Relaxed crystal structures

Na2Ta4O11 (R-3c), relaxed in r2SCAN:
{"group": "R-3c", "cell": {"a": 6.212, "c": 36.685}, "sites": [["Na", "12c", 0, 0, 0.1655], ["Ta", "6b", 0, 0, 0], ["Ta", "18e", 0.3633, 0, 0.25], ["O", "12c", 0, 0, 0.0939], ["O", "18e", 0.752, 0, 0.25], ["O", "36f", 0.0319, 0.2775, 0.5307]]}
